Relaxed structures: P4/mbm V3B2(100) on P42/mnm MgSb2O6(001)

5 cells of V3B2(100) on 4 of MgSb2O6(001), with [01-1] along [110]; the film is strained by +3.2% and −2.1% in the plane and +0.1% along its normal. The learned potential PET-MAD placed the film on the substrate, for up to three pairs of terminations. DFT then relaxed up to 6 Å on each side of the interface, with the rest of the substrate held and the rest of the film rigid, and the same atoms of each slab alone.

The strained slab of P4/mbm V3B2(100) alone (40 B and 60 V atoms), relaxed in r2SCAN+rVV10:
100
Lattice="4.6503 4.6503 0 -9.3006 9.3006 0 0 0 24" pbc="T T F"
B 1.768 3.395 6.744
B 0.838 6.186 6.744
B -5.673 7.116 6.744
B -0.093 8.976 6.744
B -6.603 9.906 6.744
V 0.786 1.518 7.024
V -0.144 4.309 7.024
V -1.074 7.099 7.024
V -7.584 8.029 7.024
V -2.004 9.889 7.024
V -3.062 3.336 7.673
V 2.518 5.196 7.673
V -3.993 6.126 7.673
V -4.923 8.916 7.673
V -5.853 11.706 7.673
B -0.968 2.483 8.108
B -1.897 5.274 8.108
B -2.828 8.064 8.108
B -3.758 10.854 8.108
B -4.688 13.644 8.108
V 1.147 3.189 8.796
V 0.217 5.979 8.796
V -6.293 6.909 8.796
V -0.713 8.769 8.796
V -7.223 9.699 8.796
B 3.342 3.921 9.334
B -3.168 4.851 9.334
B 2.412 6.711 9.334
B -4.098 7.641 9.334
B -5.028 10.431 9.334
V -0.197 1.191 9.804
V -1.128 3.981 9.804
V -2.058 6.771 9.804
V -2.988 9.561 9.804
V -3.918 12.352 9.804
V 1.697 4.922 10.561
V -4.813 5.852 10.561
V 0.767 7.712 10.561
V -5.743 8.642 10.561
V -6.673 11.433 10.561
B 0.539 2.985 10.983
B -0.391 5.776 10.983
B -1.321 8.566 10.983
B -7.831 9.496 10.983
B -2.251 11.356 10.983
V -1.641 2.26 11.599
V 3.94 4.12 11.599
V -2.571 5.05 11.599
V -3.501 7.84 11.599
V -4.431 10.63 11.599
B 1.776 3.399 12.238
B 0.846 6.189 12.238
B -5.665 7.119 12.238
B -0.084 8.979 12.238
B -6.595 9.909 12.238
V 0.637 1.468 12.628
V -0.293 4.259 12.628
V -1.223 7.049 12.628
V -7.733 7.979 12.628
V -2.153 9.839 12.628
V -3.082 3.329 13.419
V 2.498 5.189 13.419
V -4.012 6.119 13.419
V -4.942 8.909 13.419
V -5.872 11.699 13.419
B -1.02 2.466 13.817
B -1.95 5.257 13.817
B -2.88 8.047 13.817
B -3.81 10.837 13.817
B -4.74 13.627 13.817
V 1.172 3.195 14.442
V 0.242 5.985 14.442
V -6.269 6.915 14.442
V -0.688 8.775 14.442
V -7.199 9.705 14.442
B 3.299 3.904 15.118
B -3.211 4.835 15.118
B 2.369 6.695 15.118
B -4.141 7.625 15.118
B -5.071 10.415 15.118
V -0.227 1.179 15.492
V -1.157 3.969 15.492
V -2.087 6.76 15.492
V -3.017 9.55 15.492
V -3.947 12.34 15.492
V 1.643 4.901 16.244
V -4.867 5.831 16.244
V 0.713 7.692 16.244
V -5.797 8.622 16.244
V -6.727 11.412 16.244
B 0.552 2.989 16.538
B -0.378 5.779 16.538
B -1.308 8.569 16.538
B -7.819 9.499 16.538
B -2.238 11.36 16.538
V -1.425 2.324 17.216
V 4.155 4.184 17.216
V -2.355 5.114 17.216
V -3.286 7.904 17.216
V -4.215 10.694 17.216
